Relaxed surfaces of SrGa2N4Mg2 (P4/m)

Miller indices refer to the conventional cell with roughly a = 8.3 Å, c = 3.3 Å. A slab's termination, or an adsorbate's site, needn't be the most stable one. Unless it was free, the lattice is the bulk crystal's, which may come from another functional.

A (120) slab (24 Ga, 24 Mg, 48 N and 12 Sr atoms), relaxed in r2SCAN:
108
Lattice="6.6611 0 0 0 18.6001 0 0 0 26.56" pbc="T T F"
Sr 1.665 13.361 7.828
Mg 4.996 16.272 7.861
Mg 1.665 16.494 7.889
Mg 4.996 1.851 8.048
Mg 1.665 1.912 8.068
N 0.08 15.305 8.079
N 3.251 15.305 8.079
N 4.996 18.368 8.266
N 1.665 18.473 8.269
N 3.343 2.351 9.023
N 6.648 2.351 9.023
Ga 3.337 0.043 9.207
Ga 6.655 0.043 9.207
N 1.665 5.293 9.427
N 4.996 5.308 9.431
Ga 3.338 4.212 9.55
Ga 6.654 4.212 9.55
Ga 3.337 10.753 9.627
Ga 6.654 10.753 9.627
Sr 0.001 7.326 9.728
Sr 3.33 7.326 9.728
N 1.665 9.722 9.685
N 4.996 9.735 9.729
N 0.055 12.587 9.903
N 3.275 12.587 9.903
Ga 3.368 14.734 9.86
Ga 6.623 14.734 9.86
Mg 4.996 12.847 11.023
N 1.665 14.997 10.973
N 4.996 15.008 10.954
Mg 1.665 12.878 11.131
N 0.007 18.27 11.067
N 3.324 18.27 11.067
Mg 4.996 17.068 11.246
Sr 1.665 1.903 11.319
Sr 4.996 1.912 11.325
Mg 1.665 17.049 11.262
Mg 1.665 5.216 11.583
Mg 4.996 5.221 11.588
N 3.332 4.036 11.702
N 6.659 4.036 11.702
Mg 1.665 9.428 11.792
Mg 4.996 9.428 11.81
N 1.665 7.263 11.972
N 4.996 7.263 11.982
N 0.005 9.641 12.935
N 3.326 9.641 12.935
Ga 0.001 7.612 13.025
Ga 3.329 7.612 13.025
N 1.665 12.506 13.148
N 4.996 12.5 13.094
Ga 0.003 18.288 13.086
Ga 3.328 18.288 13.086
Sr 0 14.88 13.28
Sr 3.331 14.88 13.28
N 4.996 17.254 13.412
Ga 3.332 3.548 13.535
Ga 6.66 3.548 13.535
Ga 3.333 11.472 13.474
Ga 6.658 11.472 13.474
N 1.665 17.261 13.466
N 3.335 1.519 13.625
N 6.657 1.519 13.625
N 1.665 3.897 14.578
N 4.996 3.897 14.588
Mg 1.665 1.732 14.75
Mg 4.996 1.732 14.768
N 0.002 7.124 14.858
N 3.329 7.124 14.858
Mg 1.665 5.939 14.972
Mg 4.996 5.944 14.977
Sr 1.665 9.248 15.235
Sr 4.996 9.257 15.241
Mg 1.665 12.692 15.314
Mg 4.996 12.712 15.298
Mg 4.996 16.882 15.429
N 3.337 11.49 15.493
N 6.654 11.49 15.493
Mg 1.665 16.913 15.537
N 1.665 14.752 15.606
N 4.996 14.764 15.587
Ga 0.038 15.026 16.7
Ga 3.293 15.026 16.7
N 3.386 17.173 16.657
N 6.606 17.173 16.657
N 1.665 1.425 16.831
Sr 3.331 3.834 16.832
Sr 6.66 3.834 16.832
Ga 0.007 0.407 16.933
Ga 3.324 0.407 16.933
N 4.996 1.438 16.875
Ga 0.007 6.948 17.01
Ga 3.324 6.948 17.01
N 1.665 5.852 17.129
N 4.996 5.867 17.133
Ga 0.006 11.117 17.353
Ga 3.324 11.117 17.353
N 0.013 8.809 17.537
N 3.318 8.809 17.537
N 4.996 11.287 18.291
N 1.665 11.392 18.294
Mg 4.996 9.248 18.492
Mg 1.665 9.309 18.512
N 3.41 14.455 18.481
N 6.581 14.455 18.481
Mg 4.996 13.266 18.671
Mg 1.665 13.488 18.699
Sr 4.996 16.399 18.733

A (120) slab (12 Ga, 12 Mg, 24 N and 6 Sr atoms), relaxed in r2SCAN with the first 20 atoms held:
54
Lattice="3.3306 0 0 0 18.6001 0 0 0 26.381" pbc="T T F"
Mg 1.665 17.058 11.241
Sr 1.665 1.86 11.42
Mg 1.665 5.262 11.599
Mg 1.665 9.479 11.738
N 0 4.078 11.783
N 1.665 7.295 11.912
N 0 9.663 12.922
Ga 0 7.636 12.95
N 1.665 12.528 13.135
Ga 0 18.27 13.084
Sr 0 14.88 13.28
N 1.665 17.232 13.425
Ga 0 11.49 13.476
N 0 1.497 13.638
Ga 0 3.524 13.61
N 1.665 3.865 14.648
Mg 1.665 1.681 14.822
N 0 7.082 14.777
Mg 1.665 5.898 14.961
Sr 1.665 9.3 15.14
Sr 1.665 13.272 7.783
Mg 1.665 16.453 7.799
N 0 15.208 7.929
Mg 1.665 1.913 8.073
N 1.665 18.426 8.234
N 0 2.289 9.075
Ga 0 0.123 9.202
N 1.665 5.23 9.445
N 1.665 9.785 9.645
Ga 0 10.735 9.551
Ga 0 4.152 9.666
Sr 0 7.251 9.711
N 0 12.626 9.73
Ga 0 14.825 9.817
N 1.665 15.019 10.81
N 0 18.234 11.031
Mg 1.665 12.861 11.077
Mg 1.665 12.769 15.311
N 1.665 14.811 15.405
Mg 1.665 16.893 15.447
N 0 11.543 15.462
Ga 0 15.085 16.585
N 0 17.099 16.55
N 1.665 1.316 16.877
Sr 0 3.759 16.906
Ga 0 0.281 17.017
N 1.665 5.731 17.11
Ga 0 6.841 17.06
Ga 0 11.702 17.409
N 0 8.645 17.475
N 0 13.796 17.934
Mg 1.665 9.329 18.336
N 1.665 11.326 18.327
Mg 1.665 13.315 18.805

A (110) slab (16 Ga, 16 Mg, 32 N and 8 Sr atoms), relaxed in r2SCAN:
72
Lattice="6.6611 0 0 0 11.7637 0 0 0 27.1637" pbc="T T F"
Sr 1.685 6.18 7.933
Sr 6.647 0.265 8.111
N 1.596 2.28 8.625
N 5.048 2.269 8.682
Ga 3.33 3.138 8.832
N 3.263 7.906 8.789
N 0.088 7.956 8.763
Ga 6.645 3.292 8.872
Mg 4.988 8.878 8.969
Mg 1.696 9.057 9.119
N 3.277 4.812 9.664
N 0.056 4.92 9.693
N 5.041 10.813 9.869
N 1.616 10.911 9.894
Ga 3.373 6.806 10.308
Ga 6.626 6.846 10.296
Mg 1.701 1.217 10.443
Mg 4.952 1.194 10.451
Mg 4.991 4.692 10.805
Mg 1.672 4.693 10.915
Ga 3.338 10.835 10.908
Ga 6.651 10.818 11.009
N 1.674 6.749 11.44
N 4.998 6.761 11.429
N 3.328 1.015 11.608
N 6.654 1.028 11.572
Mg 1.673 8.57 12.373
Mg 4.987 8.597 12.357
N 3.322 9.784 12.53
N 5 3.694 12.641
N 0.007 9.755 12.574
Ga 3.335 2.611 12.672
Ga 6.653 2.595 12.676
N 1.657 3.673 12.688
Sr 4.995 0.002 13.598
Sr 0.001 5.874 13.564
Sr 3.331 5.889 13.6
Sr 1.664 11.761 13.565
N 1.669 8.07 14.523
N 4.988 8.091 14.476
Ga 0.004 9.153 14.492
Ga 3.322 9.169 14.488
N 3.338 2.009 14.59
N 6.653 1.98 14.634
Mg 1.656 3.166 14.807
Mg 5.004 3.193 14.79
N 3.324 10.735 15.591
N 6.658 10.749 15.555
N 1.667 5.003 15.735
N 5.004 5.015 15.723
Ga 3.321 0.946 16.154
Mg 5.003 7.071 16.248
Ga 0.008 0.928 16.256
Mg 1.661 7.071 16.359
Mg 5.032 10.547 16.721
Mg 1.621 10.57 16.713
Ga 3.296 4.918 16.868
Ga 0.042 4.958 16.856
N 4.946 0.853 17.269
N 1.711 0.951 17.295
N 3.386 6.844 17.471
N 6.607 6.952 17.499
Mg 5.027 2.707 18.045
Mg 1.657 2.885 18.195
Ga 3.314 8.472 18.292
Ga 6.66 8.625 18.332
N 3.419 3.807 18.401
N 6.593 3.858 18.375
N 1.718 9.495 18.482
N 4.926 9.483 18.539
Sr 3.317 11.499 19.053
Sr 5.016 5.584 19.23

A (130) slab (16 Ga, 16 Mg, 32 N and 8 Sr atoms), relaxed in r2SCAN with the first 36 atoms held:
72
Lattice="3.3306 0 0 0 26.3045 0 0 0 24.8161" pbc="T T F"
Mg 1.665 2.327 10.33
Ga 0 11.22 10.42
Ga 0 15.109 10.395
N 0 13.106 10.71
N 1.665 0.189 10.811
Mg 1.665 24.436 10.789
N 1.665 10.24 10.904
N 0 18.796 11.047
Sr 0 7.891 11.093
Sr 1.665 21.044 11.093
N 0 23.291 11.139
N 1.665 5.543 11.282
N 1.665 15.594 11.375
Mg 1.665 17.651 11.397
N 0 2.676 11.476
Ga 0 0.673 11.791
Ga 0 4.563 11.766
Mg 1.665 13.456 11.855
Mg 1.665 10.218 12.961
Ga 0 23.001 13.025
Ga 0 19.111 13.05
N 0 20.998 13.34
Mg 1.665 6.023 13.419
N 1.665 8.08 13.441
N 1.665 18.131 13.534
N 0 0.383 13.677
Sr 1.665 2.63 13.723
Sr 0 15.783 13.723
N 0 4.878 13.769
N 1.665 13.434 13.912
N 1.665 23.485 14.005
Mg 1.665 25.542 14.027
N 0 10.568 14.106
Ga 0 8.565 14.421
Ga 0 12.454 14.397
Mg 1.665 21.347 14.486
Ga 0 7.016 7.829
Mg 1.665 20.569 7.819
Ga 0 3.278 7.933
N 1.665 2.332 8.216
N 0 5.128 8.161
Mg 1.665 16.436 8.173
N 1.665 18.54 8.276
N 1.665 7.702 8.434
N 0 11.065 8.43
Sr 1.665 13.104 8.484
N 0 15.356 8.488
Mg 1.665 9.926 8.566
Sr 0 26.15 8.597
N 0 21.169 8.717
N 1.665 24.143 8.662
Ga 0 23.073 8.974
Mg 1.665 5.448 9.244
Ga 0 18.892 9.158
Mg 1.665 18.226 15.572
Ga 0 4.782 15.658
Ga 0 0.601 15.842
N 0 2.505 16.1
Sr 0 23.829 16.219
N 1.665 25.836 16.154
N 0 8.318 16.328
Sr 1.665 10.57 16.332
Mg 1.665 13.748 16.251
N 0 12.609 16.386
N 1.665 15.972 16.382
N 1.665 5.134 16.541
Mg 1.665 7.238 16.644
N 1.665 21.343 16.601
N 0 18.546 16.655
Ga 0 20.396 16.883
Mg 1.665 3.105 16.997
Ga 0 16.658 16.987

A (100) slab (8 Ga, 8 Mg, 16 N and 4 Sr atoms), relaxed in r2SCAN with the first 16 atoms held:
36
Lattice="3.3306 0 0 0 8.3182 0 0 0 31.8808" pbc="T T F"
Ga 0 2.945 12.159
Mg 1.665 5.52 12.814
N 1.665 2.168 12.928
Sr 0 0 13.85
N 1.665 6.15 14.772
Mg 1.665 2.798 14.886
Ga 0 5.373 15.541
N 0 3.492 15.863
N 1.665 0.922 16.018
Mg 1.665 7.282 16.648
Ga 0 1.691 16.795
N 0 6.306 17.342
Sr 1.665 4.159 18.009
N 0 2.013 18.676
Ga 0 6.627 19.223
Mg 1.665 1.036 19.37
N 1.665 0.669 8.066
Mg 1.665 7 8.336
Ga 0 1.22 8.634
N 0 6.061 9.008
Sr 1.665 4.164 9.749
N 0 2.104 10.326
Ga 0 6.611 10.858
Mg 1.665 1.041 11.008
N 1.665 7.395 11.657
N 0 4.821 11.855
N 1.665 7.396 19.967
N 0 4.828 20.174
Ga 0 2.946 20.555
Mg 1.665 5.533 21.169
N 1.665 2.088 21.307
Sr 0 8.317 21.995
N 1.665 6.599 23.056
Mg 1.665 3.07 23.183
Ga 0 5.659 23.606
N 0 3.868 23.655
